Relaxed structures from a DFT study of CH3NCH adsorbed on Mo(110)

They can include metastable forms and reference structures, such as a clean host or a free molecule. Learned potentials proposed many of the starting structures, and made any amorphous part.

A slab (C2H4Mo64N), relaxed in rev-vdW-DF2 with the first 32 atoms held:
71
Lattice="10.9074 0 0 -3.6358 10.2836 0 0 0 22.5" pbc="T T F"
Mo 0 0 6
Mo 2.727 0 6
Mo 5.454 0 6
Mo 8.181 0 6
Mo -0.909 2.571 6
Mo 1.818 2.571 6
Mo 4.545 2.571 6
Mo 7.272 2.571 6
Mo -1.818 5.142 6
Mo 0.909 5.142 6
Mo 3.636 5.142 6
Mo 6.363 5.142 6
Mo -2.727 7.713 6
Mo 0 7.713 6
Mo 2.727 7.713 6
Mo 5.454 7.713 6
Mo 0.909 1.285 8.226
Mo 3.636 1.285 8.226
Mo 6.363 1.285 8.226
Mo 9.089 1.285 8.226
Mo 0 3.856 8.226
Mo 2.727 3.856 8.226
Mo 5.454 3.856 8.226
Mo 8.181 3.856 8.226
Mo -0.909 6.427 8.226
Mo 1.818 6.427 8.226
Mo 4.545 6.427 8.226
Mo 7.272 6.427 8.226
Mo -1.818 8.998 8.226
Mo 0.909 8.998 8.226
Mo 3.636 8.998 8.226
Mo 6.363 8.998 8.226
Mo 3.649 5.163 10.444
Mo 7.256 10.264 10.444
Mo 2.716 0 10.471
Mo 5.453 0 10.453
Mo 8.177 0.001 10.463
Mo -0.903 2.562 10.474
Mo 1.818 2.571 10.475
Mo 4.541 2.582 10.471
Mo 7.272 2.571 10.454
Mo -1.815 5.139 10.453
Mo 0.919 5.139 10.474
Mo 6.365 5.142 10.465
Mo -2.726 7.71 10.465
Mo 0 7.712 10.454
Mo 2.725 7.716 10.463
Mo 5.454 7.713 10.463
Mo 3.649 1.277 12.641
Mo 6.352 1.293 12.6
Mo 9.06 1.278 12.598
Mo 8.199 3.848 12.6
Mo -0.015 3.867 12.64
Mo 5.477 3.854 12.602
Mo -0.895 6.413 12.6
Mo 4.535 6.418 12.598
Mo 7.27 6.428 12.598
Mo 1.815 6.457 12.598
Mo -1.808 8.977 12.602
Mo 0.898 9.006 12.6
Mo 3.645 8.992 12.6
Mo 6.368 9.011 12.598
Mo 0.883 1.242 12.658
Mo 2.758 3.895 12.657
C 2.388 2.17 14.143
N 1.24 2.978 14.176
H 2.762 1.907 15.149
H -0.163 3.963 15.425
C 0.733 3.334 15.523
H 0.469 2.415 16.069
H 1.507 3.895 16.069

A slab (C2H4Mo64N), relaxed in rev-vdW-DF2 with the first 32 atoms held:
71
Lattice="10.9074 0 0 -3.6358 10.2836 0 0 0 22.5" pbc="T T F"
Mo 0 0 6
Mo 2.727 0 6
Mo 5.454 0 6
Mo 8.181 0 6
Mo -0.909 2.571 6
Mo 1.818 2.571 6
Mo 4.545 2.571 6
Mo 7.272 2.571 6
Mo -1.818 5.142 6
Mo 0.909 5.142 6
Mo 3.636 5.142 6
Mo 6.363 5.142 6
Mo -2.727 7.713 6
Mo 0 7.713 6
Mo 2.727 7.713 6
Mo 5.454 7.713 6
Mo 0.909 1.285 8.226
Mo 3.636 1.285 8.226
Mo 6.363 1.285 8.226
Mo 9.089 1.285 8.226
Mo 0 3.856 8.226
Mo 2.727 3.856 8.226
Mo 5.454 3.856 8.226
Mo 8.181 3.856 8.226
Mo -0.909 6.427 8.226
Mo 1.818 6.427 8.226
Mo 4.545 6.427 8.226
Mo 7.272 6.427 8.226
Mo -1.818 8.998 8.226
Mo 0.909 8.998 8.226
Mo 3.636 8.998 8.226
Mo 6.363 8.998 8.226
Mo -1.804 5.141 10.449
Mo 1.814 10.258 10.435
Mo 8.178 -0.001 10.463
Mo 10.902 0.002 10.463
Mo -0.906 2.57 10.456
Mo 1.815 2.574 10.454
Mo 4.536 2.553 10.454
Mo 7.259 2.575 10.483
Mo 0.913 5.142 10.457
Mo 3.641 5.138 10.469
Mo 6.365 5.133 10.492
Mo -0.003 7.712 10.462
Mo 2.728 7.708 10.453
Mo 5.444 7.72 10.452
Mo 8.174 7.711 10.478
Mo -0.917 10.279 10.467
Mo 0.901 1.296 12.61
Mo 3.606 1.307 12.581
Mo 6.367 1.288 12.63
Mo 9.148 1.276 12.615
Mo -0.022 3.865 12.612
Mo 2.748 3.855 12.614
Mo -0.895 6.426 12.597
Mo 1.812 6.44 12.6
Mo 4.51 6.473 12.611
Mo 7.251 6.474 12.568
Mo -1.807 8.998 12.602
Mo 0.929 9.012 12.587
Mo 3.64 9.018 12.602
Mo 6.357 9.008 12.612
Mo 8.267 3.819 12.682
Mo 5.374 3.924 12.719
C 6.815 2.701 14.154
N 6.858 4.084 14.27
H 6.825 2.134 15.106
H 6.93 5.823 15.447
C 6.922 4.731 15.583
H 7.843 4.425 16.106
H 6.042 4.456 16.185
